Relaxed structures from a DFT study of W on B's site in free-standing monolayer h-BN

They can include metastable forms and reference structures, such as a clean host or a free molecule. Learned potentials proposed many of the starting structures, and made any amorphous part.

A slab (B80N81W, charge -2, net moment 3 μB), relaxed in HSE06:
162
Lattice="22.4557 0 0 -11.2278 19.4472 0 0 0 16" pbc="T T F"
N -2.495 10.083 6.844
N 0 10.082 6.832
N 2.495 10.083 6.844
B -1.248 10.802 6.824
B 1.248 10.802 6.824
N -3.743 12.245 6.841
N -1.248 12.244 6.804
N 1.248 12.244 6.803
N 3.744 12.245 6.836
B -2.497 12.965 6.822
B 0 12.965 6.801
B 2.497 12.965 6.818
N -2.496 14.406 6.828
N 0 14.406 6.803
N 2.496 14.406 6.824
B -1.249 15.127 6.824
B 1.249 15.127 6.821
N -1.248 16.567 6.846
N 1.248 16.567 6.843
B 9.979 0.001 6.917
B 12.477 0.001 6.915
N 9.979 1.44 6.944
N 12.477 1.44 6.943
B 11.228 2.16 6.947
N -3.742 7.922 6.921
N -1.247 7.921 6.911
N 1.247 7.921 6.912
N 3.742 7.922 6.921
N 6.237 7.922 6.934
N 8.732 7.923 6.949
N 16.219 7.922 6.937
B -4.99 8.641 6.911
B -2.495 8.64 6.89
B 0 8.639 6.883
B 2.495 8.64 6.89
B 4.99 8.641 6.909
B 7.485 8.643 6.934
B 14.971 8.643 6.938
N -4.99 10.083 6.881
N 4.991 10.083 6.877
N 7.486 10.085 6.925
N 14.97 10.085 6.931
B -6.239 10.805 6.906
B -3.744 10.803 6.853
B 3.744 10.803 6.85
B 6.239 10.805 6.9
N -6.238 12.245 6.912
N 6.239 12.245 6.903
B -4.993 12.967 6.882
B 4.993 12.967 6.874
N -4.991 14.406 6.901
N 4.992 14.406 6.892
B -3.746 15.128 6.877
B 3.746 15.128 6.869
N -3.744 16.567 6.906
N 3.744 16.567 6.898
B -2.498 17.288 6.89
B 0 17.288 6.857
B 2.498 17.288 6.884
N -2.496 18.727 6.923
N 0 18.727 6.888
N 2.496 18.727 6.919
B 7.481 0 6.992
B 14.975 0 6.986
N 7.482 1.44 7.02
N 14.974 1.44 7.015
B 8.728 2.16 6.983
B 13.728 2.16 6.981
N 8.731 3.6 6.988
N 11.228 3.601 6.96
N 13.725 3.6 6.988
B 7.481 4.319 7.015
B 9.979 4.321 6.969
B 12.477 4.321 6.969
B 14.975 4.319 7.015
N -2.495 5.763 7.038
N 2.495 5.763 7.041
N 4.988 5.759 7.019
N 7.484 5.761 6.984
N 9.98 5.762 6.964
N 12.476 5.762 6.965
N 14.972 5.761 6.985
N 17.468 5.759 7.017
B -3.74 6.478 6.991
B -1.246 6.477 6.999
B 1.246 6.477 7
B 3.74 6.478 6.993
B 6.234 6.479 6.978
B 8.731 6.481 6.964
B 11.228 6.482 6.96
B 13.725 6.481 6.965
B 16.221 6.479 6.978
N 11.228 7.923 6.958
N 13.723 7.923 6.952
B 9.98 8.645 6.957
B 12.475 8.645 6.959
N 9.981 10.086 6.971
N 12.475 10.086 6.974
B 8.734 10.809 6.962
B 11.228 10.809 6.998
B 13.722 10.809 6.968
N 8.734 12.248 6.996
N 13.722 12.248 7.003
B -7.487 12.969 6.978
B 7.488 12.969 6.969
N -7.485 14.405 7.025
N 7.485 14.405 7.013
B -6.241 15.129 6.988
B 6.242 15.129 6.976
N -6.237 16.566 7.043
N 6.238 16.566 7.03
B -4.995 17.288 6.993
B 4.995 17.288 6.983
N -4.99 18.727 7.035
N 4.99 18.727 7.026
B 6.228 2.157 7.101
B 16.228 2.157 7.096
N 6.235 3.6 7.078
N 16.22 3.6 7.075
B 4.982 4.315 7.101
B 17.473 4.315 7.098
N 0 5.763 7.053
N 11.228 12.247 7.057
B 9.982 12.975 7.078
B 12.474 12.975 7.082
N 4.988 1.44 7.208
N 17.468 1.44 7.2
N 3.741 3.599 7.21
N 18.715 3.599 7.205
B -2.492 4.32 7.173
B 0 4.32 7.214
B 2.492 4.32 7.176
N 9.982 14.408 7.185
N 12.474 14.408 7.19
B -8.732 15.129 7.16
B 8.733 15.13 7.15
B -7.486 17.287 7.205
B 7.487 17.287 7.193
B -6.241 19.445 7.172
B 6.241 19.445 7.162
B 3.728 2.152 7.335
B 18.727 2.152 7.328
N -1.253 3.614 7.285
N 1.253 3.614 7.288
B 11.228 15.142 7.315
N -8.724 16.555 7.275
N 8.724 16.555 7.264
N -7.471 18.724 7.281
N 7.472 18.725 7.269
N 2.502 1.444 7.578
N 19.953 1.444 7.57
B -1.239 2.19 7.607
B 1.238 2.19 7.61
N 11.228 16.557 7.563
B -9.95 17.279 7.6
B 9.95 17.279 7.593
B -8.712 19.423 7.607
B 8.712 19.423 7.598
N 9.846 18.648 7.944
N -0.001 1.594 7.955
N -9.847 18.648 7.952
W 11.224 19.442 9.199

A slab (B80N81W, charge +2, net moment 1 μB), relaxed in rev-vdW-DF2:
162
Lattice="22.5838 0 0 -11.2919 19.5581 0 0 0 16" pbc="T T F"
B 12.543 0.004 7.037
N 12.547 1.451 7.032
B 11.292 2.177 7.022
N 11.292 3.623 7.004
N 13.801 3.623 7.049
B 10.039 4.349 7.019
B 12.544 4.349 7.005
N 10.037 5.795 6.998
N 12.546 5.795 6.987
B 8.786 6.52 7.025
B 11.292 6.519 6.983
B 13.798 6.52 7.009
N 8.784 7.967 7.013
N 11.292 7.968 6.988
N 13.8 7.967 7.005
B 7.531 8.69 7.036
B 10.038 8.689 7.01
B 12.546 8.689 7.008
B 15.053 8.691 7.031
N 5.02 10.14 7.046
N 7.53 10.14 7.045
B -1.255 10.866 7.044
B 1.256 10.866 7.04
B 3.766 10.864 7.04
N -1.255 12.314 7.015
N 1.255 12.314 7.007
N 3.766 12.314 7.031
B -2.509 13.038 7.034
B 0 13.039 7.003
B 2.51 13.038 7.016
N -2.511 14.489 7.047
N 0 14.489 6.998
N 2.512 14.489 7.022
B -1.254 15.213 7.022
B 1.254 15.213 7.008
N -1.256 16.663 7.034
N 1.255 16.663 7.017
B 0 17.388 7.02
N 0 18.836 7.025
B 10.041 0.004 7.056
N 10.037 1.451 7.05
B 8.788 2.178 7.103
B 13.796 2.178 7.071
N 8.783 3.623 7.078
B 7.536 4.351 7.132
B 15.048 4.351 7.098
N 7.529 5.795 7.086
N 15.055 5.795 7.059
B 6.28 6.522 7.118
B 16.304 6.522 7.095
N -3.767 7.969 7.125
N 3.767 7.969 7.135
N 6.275 7.967 7.069
N 16.309 7.967 7.057
B -2.513 8.696 7.12
B 0 8.697 7.143
B 2.514 8.696 7.123
B 5.024 8.693 7.079
B 17.56 8.694 7.073
N -5.02 10.14 7.054
N -2.51 10.14 7.062
N 0 10.139 7.066
N 2.511 10.14 7.058
N 10.038 10.14 7.052
N 12.546 10.14 7.054
N 15.054 10.14 7.051
B -3.766 10.865 7.051
B 6.275 10.86 7.053
B 8.784 10.858 7.077
B 11.292 10.857 7.094
B 13.8 10.858 7.086
B 16.309 10.86 7.066
N -6.274 12.311 7.109
N -3.766 12.314 7.052
N 6.274 12.311 7.084
B -5.018 13.033 7.102
B 5.018 13.033 7.072
N 5.02 14.487 7.117
B -3.76 15.21 7.118
B 3.761 15.21 7.081
N 3.765 16.663 7.113
B -2.504 17.387 7.096
B 2.504 17.387 7.062
N -2.507 18.836 7.108
N 2.507 18.836 7.072
B 7.544 0.005 7.201
B 15.041 0.005 7.154
N 7.53 1.452 7.198
N 15.055 1.452 7.152
N 6.278 3.624 7.249
N 16.307 3.624 7.206
N 5.023 5.795 7.215
N 17.562 5.795 7.186
B 3.777 6.531 7.224
B 18.808 6.531 7.205
N -1.256 7.968 7.182
N 1.256 7.968 7.186
N 8.785 12.311 7.155
N 11.292 12.31 7.199
N 13.8 12.311 7.172
B 7.525 13.023 7.159
B 10.037 13.02 7.247
B 15.059 13.023 7.186
N -5.02 14.487 7.157
B 6.265 15.199 7.229
N -3.764 16.662 7.157
B 5.003 17.384 7.227
B 6.29 2.182 7.298
B 16.295 2.182 7.251
B 5.035 4.356 7.307
B 17.549 4.356 7.27
N -2.517 5.805 7.316
N 2.518 5.806 7.334
B -1.262 6.535 7.297
B 1.262 6.535 7.305
B 12.547 13.02 7.257
N -7.523 14.476 7.293
N 7.524 14.476 7.258
B -6.264 15.198 7.272
N 6.267 16.657 7.318
B -5.002 17.384 7.278
N -5.006 18.836 7.31
N 5.007 18.836 7.256
B 17.521 0.008 7.413
N 17.556 1.453 7.411
N 18.811 3.627 7.434
N 0 5.803 7.393
N 10.037 14.478 7.405
N 12.546 14.477 7.418
B 8.767 15.169 7.41
B 13.817 15.169 7.437
N -6.266 16.657 7.367
B 5.064 0.008 7.464
N 5.028 1.454 7.46
B 18.787 2.191 7.543
N 3.773 3.627 7.469
B 2.539 4.382 7.481
B 20.045 4.381 7.457
B 11.291 15.174 7.532
B 7.492 17.364 7.51
B 3.797 2.191 7.583
N -1.274 3.661 7.641
B 0 4.388 7.574
N -8.758 16.624 7.622
N 8.757 16.625 7.59
B -7.492 17.363 7.553
N -7.485 18.829 7.639
N 7.485 18.829 7.593
N 1.273 3.661 7.655
N 2.525 1.457 7.847
N 20.057 1.456 7.817
N 11.29 16.641 7.806
B 2.631 0.007 7.902
B 19.95 0.007 7.869
B 1.322 2.273 7.911
B 21.258 2.273 7.895
B 9.982 17.273 7.864
B 12.598 17.273 7.881
N 9.846 18.722 8.246
N -0.004 1.662 8.275
N -9.853 18.721 8.266
W 11.283 19.549 9.017

A slab (B80N81W, charge +1, net moment 2 μB), relaxed in rev-vdW-DF2:
162
Lattice="22.5838 0 0 -11.2919 19.5581 0 0 0 16" pbc="T T F"
N -5.019 10.141 7.04
N -2.51 10.144 7.041
N 0 10.144 7.046
N 2.51 10.144 7.042
N 5.019 10.141 7.042
B -3.765 10.867 7.029
B -1.255 10.87 7.032
B 1.255 10.87 7.032
B 3.765 10.867 7.031
B 6.274 10.861 7.041
B 16.31 10.861 7.039
N -6.273 12.311 7.038
N -3.765 12.316 7.019
N -1.255 12.317 7.017
N 1.255 12.317 7.018
N 3.765 12.316 7.02
N 6.273 12.311 7.04
B -5.018 13.037 7.035
B -2.51 13.041 7.021
B 0 13.042 7.02
B 2.51 13.041 7.022
B 5.018 13.037 7.037
N -2.511 14.491 7.037
N 0 14.491 7.032
N 2.51 14.491 7.038
B -1.255 15.215 7.047
B 1.255 15.215 7.048
B 8.784 6.518 7.139
B 11.292 6.517 7.135
B 13.8 6.518 7.139
N -3.766 7.972 7.107
N -1.256 7.974 7.124
N 1.256 7.974 7.124
N 3.766 7.972 7.107
N 6.274 7.967 7.1
N 8.783 7.965 7.103
N 11.292 7.965 7.106
N 13.801 7.965 7.102
N 16.31 7.967 7.099
B -2.512 8.698 7.087
B 0 8.7 7.096
B 2.512 8.698 7.087
B 5.022 8.694 7.08
B 7.53 8.69 7.083
B 10.038 8.687 7.092
B 12.546 8.687 7.092
B 15.054 8.69 7.082
B 17.562 8.694 7.078
N 7.529 10.138 7.055
N 10.037 10.137 7.076
N 12.546 10.137 7.075
N 15.055 10.138 7.054
B 8.783 10.858 7.067
B 11.292 10.856 7.085
B 13.801 10.858 7.066
N 8.783 12.309 7.088
N 11.292 12.307 7.123
N 13.8 12.309 7.086
B 7.526 13.027 7.082
B 15.058 13.027 7.08
N -7.524 14.477 7.137
N -5.02 14.488 7.064
N 5.02 14.488 7.066
N 7.524 14.477 7.139
B -6.27 15.206 7.131
B -3.763 15.213 7.066
B 3.763 15.213 7.068
B 6.27 15.206 7.133
N -3.766 16.664 7.108
N -1.255 16.664 7.079
N 1.255 16.664 7.08
N 3.766 16.664 7.109
B -2.508 17.388 7.11
B 0 17.388 7.096
B 2.508 17.388 7.111
N -2.51 18.837 7.149
N 0 18.837 7.132
B 7.533 0.004 7.198
B 10.038 0.003 7.152
B 12.545 0.003 7.153
B 15.051 0.004 7.199
N 7.524 1.451 7.224
N 10.036 1.451 7.176
N 12.548 1.451 7.177
N 15.059 1.451 7.225
B 8.783 2.176 7.198
B 11.292 2.175 7.177
B 13.8 2.176 7.198
N 8.782 3.623 7.195
N 11.292 3.622 7.176
N 13.802 3.623 7.195
B 7.531 4.348 7.204
B 10.038 4.347 7.173
B 12.546 4.347 7.173
B 15.053 4.348 7.205
N -2.514 5.808 7.243
N 2.514 5.808 7.243
N 5.019 5.796 7.199
N 7.528 5.794 7.167
N 10.037 5.794 7.152
N 12.547 5.794 7.152
N 15.056 5.794 7.166
N 17.564 5.796 7.198
B -3.772 6.53 7.178
B -1.259 6.535 7.217
B 1.259 6.535 7.217
B 3.772 6.53 7.178
B 6.277 6.521 7.152
B 16.307 6.521 7.152
B 10.038 13.024 7.151
B 12.546 13.024 7.15
N -6.273 16.659 7.207
N 6.273 16.659 7.208
B -5.014 17.386 7.177
B 5.014 17.386 7.179
N -5.018 18.836 7.227
N 2.51 18.837 7.15
N 5.018 18.836 7.229
B 5.036 0.005 7.342
B 17.548 0.005 7.343
B 6.275 2.178 7.281
B 16.309 2.178 7.281
N 6.272 3.623 7.258
N 16.311 3.624 7.258
B 5.024 4.352 7.276
B 17.559 4.352 7.276
N 0 5.81 7.291
N 10.038 14.476 7.266
N 12.546 14.476 7.265
B 8.772 15.18 7.263
B 13.812 15.18 7.262
N 5.013 1.452 7.371
N 17.571 1.452 7.372
N 3.764 3.626 7.384
N 18.819 3.626 7.385
B -2.527 4.376 7.377
B 2.527 4.376 7.376
B 11.292 15.182 7.384
N -8.763 16.624 7.416
N 8.763 16.624 7.417
B -7.513 17.37 7.359
B 7.513 17.37 7.361
N -7.512 18.831 7.446
N 7.512 18.831 7.448
B 3.77 2.183 7.482
B 18.814 2.183 7.482
N -1.268 3.666 7.538
N 1.268 3.666 7.538
B 0 4.386 7.468
N 2.504 1.457 7.717
N 20.08 1.457 7.717
N 11.292 16.633 7.652
B 9.991 17.291 7.707
B 12.593 17.291 7.707
B -8.72 19.553 7.71
B 8.72 19.553 7.711
B -1.294 2.271 7.829
B 1.295 2.271 7.829
N -9.887 18.714 8.042
N 9.887 18.714 8.042
N 0 1.692 8.251
W 11.292 19.527 8.983

A slab (B80N81W, net moment 3 μB), relaxed in rev-vdW-DF2:
162
Lattice="22.5838 0 0 -11.2919 19.5581 0 0 0 16" pbc="T T F"
N -5.019 10.141 6.949
N -2.51 10.141 6.926
N 0 10.14 6.922
N 2.51 10.141 6.931
B -3.765 10.865 6.931
B -1.255 10.865 6.913
B 1.255 10.865 6.915
B 3.765 10.865 6.936
N -3.765 12.314 6.927
N -1.255 12.314 6.9
N 1.255 12.314 6.902
N 3.765 12.314 6.932
B -2.51 13.039 6.915
B 0 13.039 6.899
B 2.51 13.039 6.917
N -2.51 14.488 6.926
N 0 14.488 6.905
N 2.51 14.488 6.927
B -1.255 15.212 6.921
B 1.255 15.212 6.921
N -1.255 16.661 6.939
N 1.255 16.661 6.938
B 0 17.386 6.945
B 10.037 0.001 6.988
B 12.546 0.001 6.987
N 10.036 1.45 7.004
N 12.548 1.45 7.002
B 8.781 2.173 7.038
B 11.292 2.173 7.001
B 13.803 2.173 7.036
N 8.782 3.622 7.036
N 11.292 3.622 7.005
N 13.802 3.622 7.034
B 10.037 4.346 7.013
B 12.547 4.346 7.012
N 7.527 5.794 7.032
N 10.037 5.795 7.006
N 12.547 5.795 7.004
N 15.056 5.794 7.028
B 6.272 6.518 7.032
B 8.782 6.519 7.01
B 11.292 6.519 7.001
B 13.802 6.519 7.006
B 16.311 6.518 7.026
N -3.765 7.968 6.986
N -1.255 7.968 6.991
N 1.255 7.968 6.994
N 3.765 7.968 6.993
N 6.273 7.967 6.994
N 8.783 7.968 7
N 11.292 7.968 7.003
N 13.801 7.968 6.996
N 16.31 7.967 6.988
B -5.019 8.692 6.971
B -2.51 8.692 6.964
B 0 8.692 6.966
B 2.51 8.692 6.969
B 5.019 8.692 6.978
B 7.528 8.692 6.993
B 10.037 8.693 7.007
B 12.546 8.693 7.005
B 15.056 8.692 6.987
N 5.019 10.141 6.955
N 7.529 10.142 6.993
N 10.038 10.142 7.028
N 12.546 10.142 7.026
N 15.055 10.142 6.987
B -6.274 10.865 6.971
B 6.274 10.865 6.977
B 8.784 10.867 7.028
B 13.8 10.867 7.024
N -6.274 12.314 6.986
N 6.274 12.313 6.991
B -5.019 13.038 6.965
B 5.019 13.038 6.969
N -5.019 14.487 6.994
N 5.019 14.487 6.995
B -3.764 15.212 6.971
B 3.764 15.212 6.971
N -3.764 16.661 7.001
N 3.764 16.661 6.999
B -2.509 17.386 6.978
B 2.509 17.386 6.976
N -2.509 18.835 7.002
N 0 18.835 6.966
N 2.509 18.835 6.999
B 7.53 0.001 7.066
B 15.053 0.001 7.062
N 7.525 1.449 7.083
N 15.058 1.449 7.079
N 6.272 3.621 7.131
N 16.312 3.621 7.126
B 7.527 4.346 7.063
B 15.057 4.346 7.059
N -2.512 5.799 7.111
N 0 5.8 7.144
N 2.512 5.799 7.116
N 5.018 5.792 7.077
N 17.566 5.792 7.071
B -3.766 6.521 7.053
B -1.256 6.522 7.079
B 1.256 6.522 7.082
B 3.766 6.521 7.058
B 11.292 10.867 7.056
N 8.785 12.316 7.072
N 11.292 12.316 7.121
N 13.799 12.317 7.068
B -7.527 13.037 7.051
B 7.527 13.036 7.055
B 12.545 13.042 7.149
N -7.526 14.483 7.11
N 7.525 14.483 7.112
B -6.272 15.21 7.08
B 6.272 15.21 7.081
N -6.269 16.658 7.146
N 6.269 16.658 7.144
B -5.016 17.385 7.087
B 5.016 17.385 7.084
N -5.013 18.834 7.121
N 5.013 18.834 7.117
B 6.27 2.173 7.161
B 16.314 2.173 7.157
B 5.017 4.344 7.158
B 17.567 4.344 7.153
B 10.039 13.042 7.151
B -8.776 15.2 7.25
B 5.032 0 7.259
B 17.551 0 7.254
N 5.018 1.45 7.281
N 17.566 1.45 7.276
N 3.764 3.621 7.278
N 18.82 3.621 7.274
B -2.516 4.358 7.252
B 0 4.362 7.318
B 2.516 4.358 7.256
N 10.039 14.488 7.271
N 12.545 14.488 7.27
B 8.776 15.2 7.25
B -7.515 17.377 7.319
B 7.515 17.377 7.316
B 3.762 2.172 7.405
B 18.822 2.172 7.401
N -1.265 3.649 7.395
N 1.265 3.649 7.397
B 11.292 15.215 7.397
N -8.765 16.638 7.394
N 8.764 16.638 7.393
N -7.499 18.829 7.398
N 7.499 18.829 7.394
N 2.516 1.453 7.67
N 20.068 1.453 7.666
B -1.272 2.238 7.723
B 1.272 2.238 7.725
N 11.292 16.652 7.664
B -9.99 17.338 7.722
B 9.99 17.338 7.72
B -8.718 19.54 7.726
B 8.718 19.541 7.722
N 0 1.66 8.104
N -9.855 18.727 8.104
N 9.854 18.728 8.1
W -0.002 -0.001 9.101

A slab (B80N81W, charge -1, net moment 4 μB), relaxed in rev-vdW-DF2:
162
Lattice="22.5838 0 0 -11.2919 19.5581 0 0 0 16" pbc="T T F"
N 0 10.14 6.839
B -1.255 10.864 6.831
B 1.255 10.864 6.831
N -1.255 12.314 6.809
N 1.255 12.314 6.809
B -2.511 13.039 6.831
B 0 13.039 6.805
B 2.511 13.039 6.831
N -2.51 14.488 6.839
N 0 14.488 6.809
N 2.51 14.488 6.838
B -1.256 15.213 6.831
B 1.256 15.213 6.83
B 10.035 -0.001 6.936
B 12.548 -0.001 6.934
N -3.763 7.967 6.94
N -1.254 7.967 6.923
N 1.254 7.967 6.924
N 3.764 7.967 6.942
B -5.017 8.691 6.934
B -2.508 8.69 6.903
B 0 8.689 6.892
B 2.508 8.69 6.905
B 5.017 8.691 6.937
N -5.019 10.141 6.904
N -2.509 10.14 6.856
N 2.509 10.14 6.857
N 5.019 10.141 6.905
B -6.274 10.868 6.936
B -3.764 10.865 6.869
B 3.764 10.865 6.87
B 6.274 10.868 6.936
N -6.274 12.315 6.942
N -3.765 12.315 6.857
N 3.765 12.315 6.856
N 6.274 12.315 6.941
B -5.02 13.041 6.905
B 5.021 13.041 6.904
N -5.019 14.488 6.925
N 5.02 14.488 6.923
B -3.767 15.214 6.893
B 3.767 15.214 6.892
N -3.765 16.661 6.925
N -1.255 16.661 6.856
N 1.255 16.661 6.855
N 3.765 16.661 6.922
B -2.512 17.385 6.905
B 0 17.385 6.869
B 2.512 17.385 6.903
N -2.51 18.834 6.942
N 0 18.834 6.904
N 2.51 18.834 6.939
B 7.523 -0.001 7.013
B 15.06 -0.001 7.01
N 7.525 1.448 7.044
N 10.036 1.448 6.967
N 12.548 1.448 6.966
N 15.059 1.448 7.04
B 8.778 2.171 7.009
B 11.292 2.172 6.974
B 13.806 2.171 7.006
N 8.781 3.621 7.02
N 11.292 3.621 6.992
N 13.803 3.621 7.017
B 7.523 4.343 7.047
B 10.035 4.345 7.004
B 12.548 4.345 7.003
B 15.061 4.343 7.044
N 5.016 5.793 7.044
N 7.526 5.794 7.021
N 10.037 5.795 7.004
N 12.547 5.795 7.003
N 15.057 5.794 7.017
N 17.567 5.793 7.04
B -3.761 6.516 7.01
B -1.253 6.515 7.013
B 1.253 6.515 7.015
B 3.761 6.516 7.013
B 6.269 6.516 7.01
B 8.78 6.519 7.005
B 11.292 6.519 7.003
B 13.804 6.519 7.002
B 16.315 6.516 7.006
N 6.272 7.967 6.969
N 8.782 7.968 6.994
N 11.292 7.969 7.004
N 13.802 7.968 6.992
N 16.312 7.967 6.966
B 7.527 8.693 6.976
B 10.037 8.695 7.005
B 12.547 8.695 7.004
B 15.057 8.693 6.973
N 7.528 10.142 6.969
N 10.037 10.143 7.02
N 12.547 10.143 7.019
N 15.056 10.142 6.967
B 8.783 10.871 7.009
B 11.292 10.872 7.047
B 13.801 10.871 7.009
N 8.783 12.317 7.043
N 13.8 12.317 7.043
B -7.529 13.043 7.013
B 7.529 13.043 7.012
B -6.276 15.215 7.016
B 6.276 15.215 7.014
B -5.023 17.386 7.016
B 5.023 17.386 7.013
B 6.264 2.169 7.124
B 16.32 2.169 7.119
N 6.272 3.621 7.104
N 16.312 3.621 7.1
B 5.01 4.34 7.124
B 17.573 4.34 7.12
N -2.509 5.796 7.056
N 0 5.796 7.069
N 2.509 5.796 7.058
N 11.292 12.316 7.103
B 10.039 13.049 7.123
B 12.545 13.049 7.123
N -7.527 14.487 7.059
N 7.527 14.487 7.057
N -6.272 16.66 7.071
N 6.272 16.66 7.068
N -5.018 18.833 7.059
N 5.018 18.833 7.055
N 5.017 1.448 7.226
N 17.567 1.448 7.222
N 3.763 3.621 7.226
N 18.821 3.621 7.223
B -2.506 4.345 7.19
B 0 4.346 7.229
B 2.506 4.345 7.192
N 10.038 14.489 7.225
N 12.546 14.489 7.226
B -8.782 15.215 7.192
B 8.782 15.215 7.191
B -7.528 17.385 7.23
B 7.528 17.385 7.228
B -6.276 19.556 7.193
B 6.276 19.556 7.189
B 3.751 2.166 7.349
B 18.833 2.166 7.345
N -1.26 3.635 7.3
N 1.26 3.635 7.301
B 11.292 15.227 7.348
N -8.773 16.65 7.302
N 8.773 16.65 7.3
N -7.514 18.831 7.302
N 7.514 18.831 7.299
N 2.517 1.453 7.582
N 20.066 1.453 7.58
B -1.248 2.201 7.609
B 1.247 2.201 7.61
N 11.292 16.651 7.582
B -10.01 17.377 7.611
B 10.01 17.377 7.61
B -8.762 19.538 7.611
B 8.762 19.538 7.609
N 0 1.597 7.951
N -9.909 18.76 7.952
N 9.908 18.76 7.95
W -0.001 0 9.195
